Relaxed structures: amorphous La44Ca30Ti26

A learned potential made each cell by melting and quenching, and DFT then relaxed it at 0 K.

A cell of the glass, with its volume free (30 Ca, 44 La and 26 Ti atoms), relaxed in r2SCAN:
100
Lattice="14.99 0 0 0 14.99 0 0 0 14.99" pbc="T T T"
La 1.41 11.005 0
Ca 7.799 5.524 0.114
La 4.14 6.057 0.07
Ca 10.929 12.405 0.076
Ti 2.395 2.973 0.748
Ca 8.702 9.165 0.68
Ca 4.93 9.655 0.9
La 8.75 0.578 1.076
La 14.248 3.169 1.078
Ti 1.466 0.551 1.226
Ti 1.925 8.06 1.263
La 12.34 0.657 1.372
La 13.986 9.245 1.776
Ca 4.029 13.207 1.885
Ti 1.408 5.495 2.007
Ca 10.782 6.955 2.372
Ca 14.32 13.094 2.594
Ti 3.66 1.421 2.695
Ca 7.736 11.968 2.683
La 6.613 3.493 2.911
Ti 3.662 4.282 2.853
La 10.707 3.199 2.998
Ti 1.501 2.569 3.342
La 6.331 7.446 3.301
La 2.499 10.153 3.369
Ca 11.252 10.916 3.381
Ti 3.275 7.039 3.493
Ti 0.669 7.511 3.792
La 13.603 5.102 4.028
Ca 6.312 0.15 4.135
La 10.507 14.586 4.106
Ca 1.964 14.447 4.598
La 13.363 1.353 4.738
Ti 1.997 5.084 4.78
Ti 3.855 2.775 4.999
Ti 5.062 5.238 5.195
Ca 8.82 5.6 5.185
Ca 14.638 10.764 5.4
La 5.188 11.128 5.465
La 12.518 7.873 5.625
Ca 8.949 9.324 5.611
La 8.853 2.274 5.721
La 8.154 12.936 6.189
La 2.254 8.19 6.385
Ti 6.098 2.903 6.473
La 11.438 12.135 6.857
Ca 0.958 2.608 6.95
La 4.394 0.045 7.126
La 5.844 8.059 7.143
Ca 11.92 3.925 7.19
La 14.776 6.448 7.316
Ca 2.475 11.816 7.524
Ca 14.557 13.977 7.634
Ti 6.833 5.088 7.658
La 3.746 4.804 7.805
La 10.847 0.185 7.961
Ti 7.575 0.453 7.953
Ti 7.203 10.73 8.213
Ti 8.635 3.151 8.489
Ca 9.804 6.727 8.487
Ti 5.964 12.98 8.519
La 13.536 9.843 8.686
Ti 4.779 10.077 9.309
La 10.129 10.161 9.417
Ti 8.585 13.13 9.354
La 5.788 2.523 9.506
La 1.548 8.95 9.777
Ca 2.33 0.605 10.023
Ti 7.168 8.791 10.011
Ca 13.675 1.767 10.072
Ti 8.984 0.941 10.155
La 4.349 6.812 10.267
Ti 3.935 12.6 10.285
Ca 1.117 4.665 10.525
Ca 13.14 6.718 10.655
Ca 12.056 13.03 10.67
La 7.36 5.502 10.806
Ti 6.502 11.548 10.764
La 10.716 3.692 10.88
La 0.955 12.12 10.919
La 5.933 14.665 11.264
La 8.922 10.606 12.344
Ca 4.033 3.638 12.402
La 3.921 10.385 12.419
La 9.164 14.178 12.375
Ca 10.229 7.189 12.683
Ti 13.711 4.07 12.843
La 6.459 8.346 12.781
Ca 13.154 9.952 12.784
Ca 7.914 2.571 12.882
La 11.597 1.217 12.988
La 1.466 7.63 12.979
La 0.806 1.863 13.242
La 2.957 13.933 13.336
Ca 14.183 13.676 13.833
Ti 1.197 4.755 14.115
La 6.529 12.589 14.156
La 11.065 4.039 14.602
Ca 5.181 1.346 14.976
La 13.765 6.529 14.988

A cell of the glass, with its volume free (30 Ca, 44 La and 26 Ti atoms), relaxed in r2SCAN:
100
Lattice="15.0059 0 0 0 15.0059 0 0 0 15.0059" pbc="T T T"
Ca 7.896 3.03 0.092
Ti 6.645 13 0.124
Ca 11.304 1.215 0.173
Ca 7.043 9.625 0.197
Ca 4.898 6.644 0.315
Ca 9.945 12.431 0.466
Ca 13.144 6.413 0.585
Ca 0.394 10.907 0.559
Ti 8.06 14.954 1.193
Ca 4.467 3.074 1.617
La 3.838 10.194 1.667
Ca 1.289 0.017 2.038
Ca 10.768 4.298 2.324
La 9.919 8.83 2.308
La 12.763 13.293 2.297
La 5.175 14.684 2.344
Ca 1.29 4.896 2.366
La 7.877 6.447 2.373
La 7.521 12.324 3.123
Ti 10.521 0.238 3.198
La 13.181 9.414 3.443
La 13.34 1.961 3.491
Ca 7.664 2.276 3.552
La 0.617 11.96 3.94
Ca 4.462 6.05 4.04
La 6.191 9.25 3.988
La 3.703 12.266 3.979
Ca 1.655 8.389 4.384
La 10.448 11.832 4.487
Ca 2.175 2.113 4.74
La 14.132 5.262 5.173
La 11.398 6.689 5.291
La 9.043 14.731 5.521
La 10.817 2.675 5.589
Ca 8.084 5.16 5.669
La 12.961 14.448 5.671
La 8.463 8.648 5.945
Ti 13.427 11.436 6.158
Ca 5.474 14.815 6.171
Ca 5.168 3.272 6.339
Ti 13.988 8.646 6.495
Ti 11.444 9.749 6.466
La 3.947 10.168 6.615
La 1.788 13.863 6.622
La 7.465 11.84 6.667
La 2.161 5.186 7.068
Ti 0.914 10.636 7.134
Ca 14.416 2.195 7.345
La 5.48 7.168 7.46
Ti 11.141 12.433 7.512
Ti 1.883 8.209 7.871
Ti 14.498 6.423 8.08
Ca 8.073 2.418 8.2
Ti 12.09 7.897 8.465
La 11.771 4.447 8.623
Ti 12.665 10.606 8.649
La 9.059 6.527 8.915
La 3.979 12.922 8.911
La 14.504 13.103 8.902
Ca 2.633 1.692 8.978
Ti 14.741 8.946 9.212
La 9.677 10.168 9.16
Ca 11.266 0.726 9.305
La 8.039 13.591 9.443
La 6.139 10.172 9.54
Ti 2.279 10.407 9.577
La 4.811 4.795 9.745
Ti 14.88 4.247 9.824
Ti 1.453 6.159 10.041
Ti 3.675 8.026 10.026
Ti 13.609 6.509 10.492
Ca 5.616 1.061 10.894
Ti 12.566 9.382 10.998
Ca 14.495 1.459 11.293
Ti 1.408 8.471 11.356
La 11.717 12.578 11.358
La 2.211 13.734 11.406
Ca 8.565 3.787 11.521
Ti 2.143 3.78 11.587
La 10.857 7.296 11.811
Ca 6.612 7.415 11.837
La 0.065 11.099 11.889
La 5.985 12.603 12.22
Ti 2.903 6.337 12.304
Ca 12.083 4.027 12.524
Ti 0.257 5.363 12.498
Ca 8.888 10.482 12.506
Ti 14.079 7.91 12.694
La 3.692 10.048 12.754
La 5.054 4.013 12.883
La 8.739 14.812 12.994
La 2.972 1.515 13.667
Ca 14.229 14.049 13.979
Ti 2.413 4.555 14.21
La 12.136 9.843 14.173
Ti 5.973 0.399 14.36
La 9.245 6.456 14.503
La 3.31 13.169 14.713
La 1.534 7.66 14.822
Ca 14.707 2.839 14.928

A cell of the glass, with its volume free (30 Ca, 44 La and 26 Ti atoms), relaxed in r2SCAN:
100
Lattice="14.9912 0 0 0 14.9912 0 0 0 14.9912" pbc="T T T"
La 0.221 13.311 0.194
Ti 5.639 10.711 0.258
Ti 3.48 9.036 0.398
La 9.145 10.373 0.364
La 7.94 13.642 0.383
Ca 3.336 5.604 0.821
Ca 11.738 14.387 0.847
Ca 5.138 1.236 0.855
La 12.834 10.583 1.188
Ti 2.634 11.404 1.435
La 12.012 7.268 1.488
La 0.735 8.591 1.577
Ti 2.748 14.131 1.706
Ti 4.958 12.9 1.916
Ca 12.55 2.807 1.988
Ca 6.472 7.744 2.083
Ca 9.26 4.775 2.713
Ti 4.421 10.196 2.779
La 2.429 3.044 2.912
La 0.604 0.668 3.124
La 0.265 5.305 3.135
Ca 8.365 0.901 3.363
Ca 10.358 12.093 3.598
Ca 14.89 12.165 3.695
La 5.928 3.887 3.93
Ca 9.387 8.418 4.023
Ti 3.301 12.505 4.013
Ca 3.656 6.677 4.141
La 12.981 8.827 4.224
La 6.576 11.787 4.161
La 4.649 0.262 4.318
Ca 12.07 0.169 4.635
La 12.2 5.464 4.697
Ca 1.994 9.57 4.726
Ca 14.245 2.717 5.745
Ca 2.767 2.847 6.331
La 0.665 6.283 6.273
La 5.606 8.975 6.287
La 10.271 3.112 6.447
La 1.434 14.099 6.502
Ca 8.176 5.962 6.599
La 6.598 2.45 6.658
Ca 8.844 14.354 6.722
Ca 12.48 12.217 6.763
Ca 9.044 10.53 7.021
La 5.166 13.739 7.36
La 4.682 5.648 7.512
Ca 14.791 9.619 7.455
Ca 11.417 7.581 7.559
La 3.227 11.274 7.626
Ti 2.72 7.97 7.653
La 11.979 0.785 8.482
La 13.164 4.609 8.673
La 0.437 1.238 8.941
La 4.314 1.861 9.464
La 2.211 5.311 9.496
Ti 10.29 4.952 9.732
Ca 10.222 12.764 9.719
La 8.674 2.123 9.757
Ti 2.788 14.173 9.841
Ca 14.628 12.858 9.853
La 8.523 7.872 10.022
Ca 4.744 8.22 10.14
La 6.826 11.024 10.055
La 12.138 10.003 10.171
La 6.766 14.242 10.173
La 14.374 7.251 10.305
La 1.771 10.08 10.378
Ti 11.585 2.78 10.837
Ca 6.658 4.859 10.844
Ti 11.093 7.267 11.039
Ti 4.105 12.435 11.264
La 14.934 3.761 11.406
Ti 1.791 1.131 11.475
Ti 12.204 5.095 12.01
La 9.934 0.252 12.22
Ca 13.682 0.377 12.249
Ti 9.723 4.111 12.295
Ti 9.949 9.638 12.34
Ti 1.78 13.465 12.347
Ti 3.891 14.952 12.394
Ti 8.763 12.059 12.524
La 6.569 1.099 12.739
Ca 3.647 3.664 12.717
Ca 1.952 7.185 12.863
Ti 7.219 9.833 12.878
Ti 4.247 10.426 12.975
Ca 12.08 12.119 13.018
Ti 6.121 12.425 13.024
La 12.871 8.133 13.293
Ti 11.929 2.815 13.497
La 0.815 10.533 13.475
La 5.582 7.738 13.617
La 9.192 6.972 13.723
Ti 3.783 12.835 14.337
La 1.525 1.429 14.584
La 14.401 4.753 14.576
Ti 11.093 4.79 14.704
La 9.239 2.07 14.799
Ca 6.77 4.435 14.96

A cell of the glass, with its volume free (30 Ca, 44 La and 26 Ti atoms), relaxed in r2SCAN:
100
Lattice="14.9799 0 0 0 14.9799 0 0 0 14.9799" pbc="T T T"
La 8.62 7.824 0.134
Ca 5.905 10.531 0.09
Ca 8.272 13.512 0.718
La 5.015 7.234 0.841
Ti 11.809 14.148 0.774
La 4.147 3.762 1.134
La 14.22 11.084 1.263
La 14.626 14.413 1.393
La 10.473 1.903 1.58
Ca 10.431 10.825 1.688
La 12.313 7.587 1.847
La 0.477 7.65 1.838
Ca 4.217 13.543 1.836
Ca 0.463 3.858 2.169
Ca 7.822 4.699 2.429
Ca 3.214 9.977 2.648
La 11.697 4.624 3.136
Ti 12.487 12.667 3.301
Ca 6.716 0.639 3.548
La 10.284 14.426 3.611
Ca 2.546 0.985 3.749
Ca 6.985 11.323 3.686
La 2.877 6.098 3.787
Ti 13.083 10.081 3.839
Ca 9.417 7.893 3.912
Ca 13.402 1.373 4.226
Ca 0.579 12.57 4.38
La 5.611 7.705 4.697
Ca 5.228 3.525 4.954
Ca 1.01 9.05 5.14
La 14.616 5.852 5.433
Ti 12.607 8.122 5.435
La 10.506 10.909 5.37
La 9.486 2.478 5.506
La 7.757 5.848 6.295
Ca 4.01 11.92 6.251
Ca 1.621 2.89 6.539
La 11.209 5.544 6.475
Ca 7.87 13.837 6.611
Ca 12.195 13.824 6.684
La 3.454 5.802 7.002
La 13.655 10.412 7.095
Ti 3.437 8.632 7.182
La 7.214 9.477 7.318
Ca 0.83 14.359 7.529
Ca 4.571 0.681 7.634
Ca 13.142 2.595 7.792
Ti 13.351 7.205 8.08
Ti 0.953 7.943 8.156
La 10.543 8.628 8.335
La 6.751 3.669 8.497
Ti 5.565 7.091 8.536
La 9.967 1.314 8.698
La 1.431 10.975 8.914
Ti 4.328 9.745 9.196
La 10.115 4.442 9.262
Ti 8.091 6.772 9.363
La 6.175 11.904 9.438
Ca 9.849 12.221 9.395
La 0.143 5.095 9.47
Ti 3.059 7.365 9.777
La 3.442 4.091 9.881
La 12.745 14.583 10.313
Ti 6.479 8.814 10.445
Ti 14.721 8.032 10.472
Ca 12.792 10.556 10.512
La 3.452 13.436 10.469
Ca 7.233 0.022 10.589
La 0.935 1.168 10.807
Ti 9.17 8.849 10.988
La 11.907 6.541 11.063
Ti 6.087 5.916 11.166
Ti 2.04 9.415 11.538
La 12.286 2.747 11.751
Ca 8.132 3.275 11.935
Ti 4.588 10.589 11.853
La 4.658 2.209 12.04
Ti 8.722 6.373 12.043
Ti 4.328 7.921 12.063
Ti 1.697 6.868 12.268
La 0.442 12.835 12.422
Ca 8.147 11.433 12.545
La 1.214 3.896 12.675
Ti 6.866 8.134 12.917
La 10.161 0.303 13.143
Ti 4.106 5.302 13.208
La 4.923 13.74 13.155
La 11.081 8.896 13.281
Ti 13.327 14.916 13.275
La 14.695 9.223 13.465
La 11.668 12.283 13.601
Ti 6.795 5.529 13.82
La 13.94 5.855 13.967
Ti 2.75 8.566 14.201
La 2.601 11.451 14.304
Ca 10.37 4.81 14.425
Ca 2.168 0.811 14.452
La 13.411 2.32 14.819
Ti 2.123 5.866 14.941
Ca 6.803 1.764 14.963

A cell of the glass, with its volume free (30 Ca, 44 La and 26 Ti atoms), relaxed in r2SCAN:
100
Lattice="15.005 0 0 0 15.005 0 0 0 15.005" pbc="T T T"
Ti 5.772 3.325 0.203
Ti 1.274 5.382 0.324
La 6.684 6.582 0.285
Ca 5.015 9.986 0.408
Ti 13.05 1.546 0.496
Ti 0.755 2.474 0.699
Ti 3.152 3.565 0.672
Ti 12.803 13.79 0.673
La 9.651 13.33 0.898
Ti 4.734 0.711 1.006
Ti 13.731 4.289 1.167
La 7.792 1.327 1.631
La 8.53 9.479 1.725
Ti 2.133 0.071 1.783
La 10.562 6.232 1.941
La 3.485 6.594 1.864
Ca 14.669 7.688 2.043
Ti 14.837 13.233 2.316
La 12.207 11.23 2.425
Ca 6.272 12.77 2.409
La 10.795 2.182 2.521
Ti 14.699 0.938 2.643
Ti 1.202 4.405 2.764
Ca 2.456 11.05 2.834
Ca 7.123 4.534 3.059
La 3.731 2.481 3.309
Ti 12.487 14.404 3.273
La 13.604 3.588 4.144
Ca 5.5 8.765 4.15
La 3.755 14.369 4.415
La 9.721 10.415 4.618
Ca 9.335 14.233 4.725
Ca 12.337 7.079 5
La 14.601 10.103 4.996
Ca 8.563 7.033 5.08
La 0.249 13.751 5.129
La 1.124 6.915 5.225
Ca 6.703 1.686 5.339
La 10.161 3.685 5.4
Ca 4.392 5.262 5.521
Ca 1.289 2.057 5.565
Ca 6.19 11.841 5.909
La 12.301 12.379 6.007
Ca 12.606 0.904 6.261
Ca 2.878 10.53 6.576
La 11.853 9.378 7.594
La 12.886 4.246 7.834
Ca 7.232 4.595 7.845
Ca 7.517 8.978 7.797
La 4.086 2.255 8.028
La 1.485 4.517 8.02
La 2.87 14.033 7.99
Ca 9.338 12.25 8.066
Ca 6.495 14.502 8.111
La 14.812 7.76 8.233
Ca 9.705 1.427 8.326
La 10.435 6.489 8.401
Ca 4.037 7.674 8.351
Ca 14.826 11.7 8.456
La 0.144 0.948 9.082
Ca 12.157 13.637 9.945
Ca 5.987 11.462 10.151
La 6.69 2.026 10.531
La 4.299 4.913 10.522
Ti 2.364 2.578 10.738
La 7.48 6.929 10.72
Ca 10.167 9.666 10.703
Ca 2.517 10.521 10.765
Ti 14.971 3.623 10.934
La 12.531 6.078 10.909
La 12.363 2.217 10.991
La 1.459 6.498 11.243
Ca 3.884 14.749 11.291
La 9.334 4.022 11.364
Ca 8.729 14.076 11.408
Ca 13.839 9.62 11.512
La 0.463 13.365 11.957
La 5.096 8.061 12.262
Ti 0.535 1.364 12.454
Ti 4.463 2.643 12.891
Ti 6.472 4.478 12.85
Ti 13.103 14.989 13.129
Ti 1.709 3.71 13.192
La 9.403 7.031 13.252
Ca 7.938 10.583 13.337
La 11.474 12.123 13.285
Ti 7.267 1.949 13.481
Ti 13.944 3.266 13.571
La 10.353 1.208 13.722
Ti 3.877 5.346 13.729
La 14.027 6.487 13.783
La 1.948 8.506 13.967
La 6.246 14.011 14.019
Ti 2.711 1.084 14.271
La 11.181 4.508 14.455
La 2.98 12.946 14.524
La 11.674 9.141 14.72
Ti 8.39 4.004 14.818
La 14.928 11.354 14.947
Ti 0.209 14.814 14.929

A cell of the glass, with its volume free (30 Ca, 44 La and 26 Ti atoms), relaxed in r2SCAN:
100
Lattice="14.9829 0 0 0 14.9829 0 0 0 14.9829" pbc="T T T"
Ca 10.529 2.308 0.224
La 11.164 8.942 0.153
La 5.122 6.957 0.375
La 1.203 1.432 0.534
La 4.451 14.887 0.522
La 10.465 13.632 0.987
Ca 0.715 8.984 1.098
La 13.699 5.934 1.188
La 7.692 0.895 1.445
Ca 4.225 3.626 1.468
Ca 1.744 12.726 1.457
La 6.67 12.778 1.956
La 13.244 1.244 2.244
Ca 12.971 11.052 2.213
Ca 7.93 4.591 2.354
Ca 4.299 10.002 2.473
Ti 9.475 11.067 2.476
La 7.384 8.329 2.579
La 2.556 6.644 3.095
La 10.571 7.883 3.216
La 0.365 4.002 3.273
La 11.579 4.446 3.613
La 5.41 1.506 3.855
Ti 8.843 13.194 3.945
Ti 11.321 13.101 4.209
La 2.095 0.821 4.349
Ti 7.211 11.085 4.33
Ca 14.593 13.513 4.284
Ca 9.914 1.2 4.421
La 13.894 7.175 4.492
Ca 1.338 10.258 4.528
La 4.032 13.224 4.678
La 5.705 6.73 4.793
Ti 9.853 10.8 5.139
Ti 8.843 6.106 5.19
La 13.401 1.83 5.409
Ca 3.268 4.005 5.685
Ti 8.064 8.793 5.817
Ca 12.897 10.561 6.087
La 7.001 14.322 6.191
Ti 10.526 7.792 6.399
Ca 4.844 9.96 6.375
Ca 7.123 3.441 6.465
Ti 9.885 13.056 6.533
Ti 4.51 0.88 6.56
Ca 1.985 7.589 6.881
Ti 7.775 11.35 7.017
Ca 14.868 4.608 7.09
La 10.96 4.774 7.272
La 1.45 0.939 7.524
Ca 12.791 14.033 7.494
Ti 8.321 6.672 7.65
Ca 1.339 12.259 7.702
Ti 9.929 9.989 7.912
Ca 9.945 1.345 8.192
La 5.238 6.631 8.247
La 12.674 7.714 8.479
Ti 7.465 9.154 8.558
Ca 4.702 12.985 8.566
Ca 3.84 3.13 9.141
La 9.192 13.026 9.433
Ca 13.212 2.381 9.49
Ti 9.737 7.686 9.755
Ca 0.428 9.512 9.844
La 12.162 11.272 9.837
Ca 6.499 0.816 9.88
La 7.72 4.396 10.047
La 4.099 9.281 10.226
Ca 1.127 5.818 10.374
Ti 7.088 7.774 10.523
Ti 2.919 14.943 10.465
Ti 9.234 10.086 10.726
Ca 14.809 13.901 10.763
La 11.718 5.458 11.017
La 6.462 11.177 11.138
Ti 2.628 12.274 11.147
Ti 11.69 8.744 11.473
La 1.189 2.191 11.57
La 9.774 2.86 11.693
Ca 11.537 14.903 11.873
La 4.837 5.626 11.987
Ti 4.664 13.758 11.99
Ti 8.2 6.016 12.291
Ti 9.329 8.177 12.592
La 4.277 1.76 12.725
La 13.973 7.636 12.995
Ti 6.511 8.28 12.951
La 14.931 11.028 13.035
La 11.087 11.541 12.979
Ti 2.238 14.258 13.035
La 2.58 8.293 13.059
Ca 7.848 14.344 13.098
La 13.481 2.957 13.501
La 7.088 3.495 13.807
Ca 4.075 11.292 13.958
Ca 1.719 5.01 14.239
La 10.821 5.807 14.325
La 7.8 10.543 14.608
La 13.955 14.063 14.582
Ti 8.226 7.152 14.816
